Relaxed point defects in BeSiAsP (Cc)

Each is one defect in a periodic cell, named by the atoms that it adds and removes. Nearby atoms may have rearranged, and its site needn't be the most stable one. Unless it was free, the lattice is the bulk crystal's, which may come from another functional.

Cu in place of one Si atom (As12Be12CuP12Si11, atomic moments summing to 0.6 μB), relaxed in r2SCAN:
48
Lattice="-3.6731 -7.39 5.207 3.6731 -7.39 -5.207 7.4117 -3.695 5.2038" pbc="T T T"
As 3.668 -8.203 -3.893
Si 5.632 -8.262 -2.61
Cu 2.048 -4.5 -2.642
As 5.541 -10.215 -1.31
P 1.974 -10.075 -1.322
As 1.794 -6.467 -1.251
Be 0.04 -13.803 -0.048
Si 0.133 -10.235 -0.027
Si 7.501 -10.182 -0.004
Be 3.709 -10.091 -0.009
Si 3.772 -6.506 0.002
Be -0.009 -6.396 0.018
Si 0.102 -2.785 0.033
P 0.134 -12.066 1.225
P 7.512 -12.039 1.295
As 3.694 -11.941 1.297
P 3.825 -8.367 1.315
As 0.008 -8.29 1.301
As 7.401 -8.262 1.324
P 0.116 -4.652 1.317
As 3.694 -4.558 1.323
Be 5.561 -15.768 2.61
Be 1.837 -12.075 2.571
Si 5.659 -11.961 2.589
Be 9.248 -12.001 2.585
Be 5.578 -8.373 2.616
Si 1.964 -8.281 2.599
Be 1.86 -4.69 2.615
Si -1.726 -4.558 2.59
Si 5.659 -4.583 2.606
As 5.567 -13.911 3.898
P 1.964 -13.815 3.912
As 1.842 -10.234 3.905
P 5.659 -10.13 3.918
As -1.808 -6.543 3.882
As 5.56 -6.523 3.924
P 1.978 -6.434 3.907
P -1.752 -10.142 3.98
Be 3.729 -13.804 5.199
Si 3.805 -10.21 5.203
Be 0.008 -10.107 5.222
Si 0.132 -6.513 5.206
Be 3.724 -6.406 5.207
P 3.832 -12.063 6.508
P 0.144 -8.349 6.517
As 3.716 -8.252 6.511
Be 5.579 -12.144 7.782
P 2.001 -10.119 9.105

Ni in place of one Si atom (As12Be12NiP12Si11, charge -2, atomic moments summing to 1.5 μB), loosely relaxed in r2SCAN:
48
Lattice="-3.6731 -7.39 5.207 3.6731 -7.39 -5.207 7.4117 -3.695 5.2038" pbc="T T T"
As 3.657 -8.216 -3.894
Be 1.837 -8.314 -2.571
Si 5.618 -8.255 -2.605
Ni 2.071 -4.499 -2.649
As 5.543 -10.219 -1.312
P 1.962 -10.089 -1.331
As 1.811 -6.443 -1.326
Be 0.048 -13.789 -0.033
Si 0.144 -10.251 0.006
Be 3.702 -10.095 -0.005
Si 7.48 -10.144 0.042
Si 3.732 -6.524 -0.022
Be 0.03 -6.429 0.001
Si 0.125 -2.773 0.009
P 0.167 -12.079 1.226
P 7.512 -12.04 1.295
As 3.715 -11.944 1.305
P 3.805 -8.361 1.311
As -0.014 -8.283 1.299
P 0.112 -4.655 1.285
As 3.687 -4.564 1.296
As 7.434 -8.254 1.39
Be 5.553 -15.762 2.627
Be 1.844 -12.082 2.574
Si 5.675 -11.969 2.608
Be -1.835 -8.425 2.622
Be 5.562 -8.38 2.596
Si 1.946 -8.286 2.591
Be 1.852 -4.682 2.604
Si -1.715 -4.557 2.593
Si 5.641 -4.577 2.602
P 5.655 -17.515 3.911
As 5.562 -13.912 3.925
P 1.95 -13.814 3.912
As 1.839 -10.228 3.908
P -1.77 -10.145 3.923
P 5.663 -10.123 3.913
As -1.802 -6.533 3.865
As 5.558 -6.522 3.912
P 1.967 -6.434 3.899
Be 3.692 -13.843 5.239
Si 3.807 -10.216 5.206
Be -0.033 -10.091 5.205
Si 0.126 -6.51 5.212
Be 3.721 -6.4 5.209
P 3.822 -12.061 6.508
P 0.136 -8.35 6.519
As 3.715 -8.255 6.511

Ni in place of one Si atom (As12Be12NiP12Si11, atomic moments summing to 1.4 μB), relaxed in r2SCAN:
48
Lattice="-3.6731 -7.39 5.207 3.6731 -7.39 -5.207 7.4117 -3.695 5.2038" pbc="T T T"
As 3.668 -8.227 -3.899
Si 5.635 -8.269 -2.615
Ni 1.964 -4.547 -2.61
As 5.533 -10.219 -1.307
P 1.952 -10.099 -1.301
As 1.832 -6.473 -1.29
Si 0.105 -10.223 -0.001
Si 7.491 -10.178 -0.003
Be 3.699 -10.093 -0.005
Si 3.79 -6.503 0.001
Si 0.121 -2.802 0.001
P 0.096 -12.045 1.313
P 7.496 -12.039 1.289
As 3.687 -11.94 1.299
P 3.817 -8.363 1.304
As 0.012 -8.264 1.298
As 7.427 -8.262 1.333
P 0.117 -4.658 1.304
As 3.698 -4.557 1.32
Be 5.557 -15.765 2.613
Be 1.841 -12.075 2.598
Si 5.652 -11.96 2.593
Be 9.237 -12.044 2.576
Be 5.564 -8.36 2.6
Si 1.967 -8.274 2.6
Be 1.857 -4.684 2.61
Si -1.732 -4.566 2.586
Si 5.662 -4.577 2.607
P 5.668 -17.507 3.904
As 5.557 -13.909 3.901
P 1.972 -13.823 3.907
P -1.709 -10.156 3.936
As 1.86 -10.226 3.904
P 5.661 -10.117 3.899
As -1.832 -6.531 3.905
As 5.564 -6.521 3.914
P 1.968 -6.426 3.905
Be 7.414 -17.488 5.198
Be 3.719 -13.804 5.201
Si 3.819 -10.208 5.205
Be 0.026 -10.106 5.217
Be 7.403 -10.089 5.198
Si 0.124 -6.51 5.211
Be 3.72 -6.406 5.202
P 3.832 -12.062 6.506
P 0.146 -8.353 6.51
As 3.713 -8.25 6.506
Be 5.584 -12.118 7.782

Ni in place of one Si atom (As12Be12NiP12Si11, charge +2), relaxed in r2SCAN:
48
Lattice="-3.6731 -7.39 5.207 3.6731 -7.39 -5.207 7.4117 -3.695 5.2038" pbc="T T T"
As 3.667 -8.241 -3.865
Si 5.649 -8.288 -2.603
Ni 1.97 -4.565 -2.51
As 5.543 -10.224 -1.277
P 1.952 -10.148 -1.259
As 1.856 -6.542 -1.329
Si 0.076 -10.214 0.001
Si 7.526 -10.224 -0.001
Be 3.704 -10.102 0.006
Si 3.821 -6.514 -0.001
Si 0.116 -2.798 -0.015
P 0.013 -12.078 1.347
P 7.497 -12.066 1.303
As 3.661 -11.953 1.298
P 3.854 -8.371 1.302
As 0.042 -8.252 1.287
P 0.137 -4.649 1.3
As 3.689 -4.558 1.299
As 7.525 -8.265 1.355
Be 5.554 -15.778 2.594
Be 1.817 -12.085 2.642
Be 9.232 -12.126 2.577
Si 5.638 -11.968 2.587
Be 5.592 -8.352 2.638
Si 1.993 -8.269 2.592
Be 1.87 -4.687 2.611
Si -1.732 -4.574 2.568
Si 5.662 -4.576 2.576
As 5.553 -13.927 3.886
P 2.006 -13.843 3.927
As 1.858 -10.218 3.894
P -1.724 -10.082 3.882
P 5.666 -10.126 3.892
As -1.845 -6.519 3.923
As 5.562 -6.508 3.907
P 1.974 -6.43 3.899
Be 7.392 -17.532 5.199
Be 3.771 -13.777 5.209
Si 3.816 -10.188 5.19
Be 0.031 -10.12 5.186
Be 7.388 -10.063 5.18
Si 0.125 -6.524 5.198
Be 3.714 -6.411 5.19
P 3.842 -12.041 6.49
P 0.137 -8.372 6.497
As 3.713 -8.244 6.501
Be 5.586 -12.044 7.75
P 2.002 -10.126 9.1

Ni in place of one Si atom (As12Be12NiP12Si11, charge -4), relaxed in r2SCAN:
48
Lattice="-3.6731 -7.39 5.207 3.6731 -7.39 -5.207 7.4117 -3.695 5.2038" pbc="T T T"
As 3.655 -8.194 -3.898
Si 5.609 -8.238 -2.607
Ni 2.024 -4.508 -2.601
Be 1.858 -8.305 -2.533
As 5.533 -10.217 -1.328
P 1.959 -10.073 -1.327
As 1.811 -6.439 -1.341
Be 0.033 -13.718 0.008
Be 3.699 -10.089 -0.001
Si 3.693 -6.539 -0.034
Be 0.055 -6.439 0.008
Si 0.212 -2.745 -0.033
Si 0.146 -10.269 0.053
Si 7.455 -10.107 0.064
P 0.068 -12.047 1.304
P 7.523 -12.025 1.307
As 3.696 -11.93 1.32
P 3.826 -8.368 1.334
As -0.018 -8.272 1.318
P 0.117 -4.635 1.26
As 3.688 -4.56 1.288
As 7.454 -8.241 1.397
Be 5.555 -15.741 2.645
Be 1.774 -12.068 2.575
Si 5.678 -11.959 2.608
Be 5.581 -8.384 2.596
Si 1.957 -8.282 2.595
Be 1.844 -4.674 2.589
Si 5.633 -4.564 2.61
Si -1.694 -4.536 2.603
Be -1.825 -8.411 2.658
P 5.643 -17.504 3.924
As 5.57 -13.893 3.939
P 1.931 -13.803 3.914
As 1.839 -10.217 3.924
P -1.699 -10.135 3.883
P 5.683 -10.118 3.922
As -1.817 -6.505 3.873
As 5.589 -6.515 3.92
P 1.974 -6.42 3.9
Be 3.671 -13.859 5.248
Si 3.817 -10.217 5.212
Be -0.044 -10.057 5.21
Si 0.121 -6.49 5.215
Be 3.738 -6.386 5.216
P 3.829 -12.056 6.526
P 0.144 -8.325 6.53
As 3.726 -8.248 6.52

Ni in place of one Si atom (As12Be12NiP12Si11, charge -3, atomic moments summing to 0.8 μB), loosely relaxed in r2SCAN:
48
Lattice="-3.6731 -7.39 5.207 3.6731 -7.39 -5.207 7.4117 -3.695 5.2038" pbc="T T T"
As 3.653 -8.205 -3.901
Ni 2.004 -4.498 -2.666
Be 1.842 -8.291 -2.554
Si 5.609 -8.246 -2.608
As 5.528 -10.223 -1.327
P 1.95 -10.076 -1.327
As 1.824 -6.404 -1.331
Be 0.037 -13.739 -0.002
Si 0.139 -10.264 0.03
Be 3.694 -10.086 -0.002
Si 7.458 -10.12 0.033
Si 3.719 -6.527 -0.024
Be 0.05 -6.431 0.004
Si 0.176 -2.764 -0.006
P 0.131 -12.051 1.287
P 7.516 -12.019 1.299
As 3.711 -11.932 1.313
P 3.806 -8.361 1.325
As -0.019 -8.278 1.308
P 0.114 -4.649 1.279
As 3.697 -4.564 1.303
As 7.401 -8.248 1.355
Be 5.558 -15.744 2.635
Be 1.82 -12.068 2.575
Si 5.68 -11.96 2.611
Be -1.827 -8.442 2.646
Be 5.56 -8.382 2.591
Si 1.945 -8.286 2.599
Be 1.849 -4.682 2.597
Si 5.641 -4.567 2.62
Si -1.705 -4.545 2.601
P 5.653 -17.498 3.92
As 5.563 -13.899 3.934
P 1.937 -13.803 3.906
P -1.712 -10.177 3.925
As 1.842 -10.225 3.924
P 5.679 -10.116 3.919
As -1.814 -6.523 3.872
As 5.582 -6.521 3.919
P 1.971 -6.426 3.904
Be 3.667 -13.844 5.231
Si 3.82 -10.216 5.212
Be -0.028 -10.076 5.226
Si 0.121 -6.498 5.214
Be 3.737 -6.386 5.213
P 3.823 -12.059 6.522
P 0.142 -8.331 6.53
As 3.724 -8.248 6.516

Ni in place of one Si atom (As12Be12NiP12Si11, charge -1, atomic moments summing to 2.1 μB), loosely relaxed in r2SCAN:
48
Lattice="-3.6731 -7.39 5.207 3.6731 -7.39 -5.207 7.4117 -3.695 5.2038" pbc="T T T"
As 3.663 -8.229 -3.897
Be 1.832 -8.364 -2.595
Si 5.629 -8.261 -2.612
Ni 1.966 -4.555 -2.583
As 5.536 -10.219 -1.314
P 1.951 -10.106 -1.307
As 1.844 -6.513 -1.311
Be 0.009 -13.778 0.002
Si 0.116 -10.23 0.014
Si 7.487 -10.173 0.011
Be 3.7 -10.1 -0.003
Si 3.774 -6.524 -0.006
Be 0.017 -6.416 -0.005
Si 0.137 -2.784 -0.007
P 0.087 -12.048 1.304
P 7.502 -12.044 1.29
As 3.692 -11.942 1.305
P 3.819 -8.367 1.307
As 0 -8.263 1.301
As 7.424 -8.256 1.326
P 0.118 -4.655 1.285
As 3.69 -4.562 1.298
Be 5.559 -15.759 2.62
Be 1.829 -12.075 2.596
Si 5.661 -11.966 2.598
Be -1.832 -8.392 2.609
Be 5.571 -8.371 2.602
Si 1.961 -8.279 2.593
Be 1.855 -4.683 2.604
Si -1.721 -4.562 2.593
Si 5.653 -4.576 2.594
P 5.663 -17.513 3.902
As 5.563 -13.908 3.911
P 1.963 -13.818 3.906
As 1.856 -10.222 3.906
P -1.722 -10.11 3.909
P 5.672 -10.121 3.902
As -1.828 -6.52 3.895
As 5.569 -6.519 3.906
P 1.965 -6.431 3.9
Be 3.71 -13.816 5.214
Si 3.822 -10.207 5.203
Be 0.003 -10.093 5.208
Si 0.121 -6.508 5.215
Be 3.723 -6.402 5.201
P 3.833 -12.056 6.5
P 0.145 -8.353 6.514
As 3.719 -8.249 6.506

Ni in place of one Si atom (As12Be12NiP12Si11, charge +1, atomic moments summing to 0.7 μB), relaxed in r2SCAN:
48
Lattice="-3.6731 -7.39 5.207 3.6731 -7.39 -5.207 7.4117 -3.695 5.2038" pbc="T T T"
As 3.675 -8.221 -3.884
Si 5.648 -8.274 -2.606
Ni 1.98 -4.537 -2.599
As 5.547 -10.206 -1.277
P 1.967 -10.107 -1.279
As 1.809 -6.478 -1.333
Be 0.002 -13.802 0.003
Si 0.114 -10.211 0.012
Si 7.508 -10.193 0.036
Be 3.708 -10.093 0.01
Si 3.789 -6.487 -0.016
Si 0.102 -2.791 -0.012
P 7.501 -12.052 1.315
As 3.695 -11.942 1.311
P 3.811 -8.347 1.294
As 0.013 -8.24 1.289
P 0.125 -4.637 1.305
As 3.68 -4.54 1.303
P 0.104 -12.042 1.351
As 7.425 -8.258 1.412
Be 5.547 -15.766 2.614
Be 1.875 -12.078 2.621
Be 9.245 -12.075 2.579
Si 5.652 -11.963 2.611
Si 1.964 -8.252 2.591
Be 5.535 -8.343 2.625
Be 1.861 -4.671 2.617
Si -1.733 -4.556 2.583
Si 5.645 -4.558 2.599
P 5.663 -17.496 3.921
As 5.559 -13.919 3.92
P 1.996 -13.833 3.932
As 1.85 -10.21 3.887
P -1.752 -10.11 3.875
P 5.644 -10.109 3.904
As -1.835 -6.51 3.918
As 5.54 -6.495 3.918
P 1.966 -6.415 3.905
Be 3.754 -13.784 5.239
Si 3.798 -10.18 5.204
Be 0.01 -10.112 5.177
Be 7.385 -10.058 5.186
Si 0.127 -6.507 5.21
Be 3.705 -6.4 5.208
P 3.822 -12.029 6.507
P 0.138 -8.363 6.495
As 3.706 -8.235 6.516
Be 5.573 -12.059 7.765
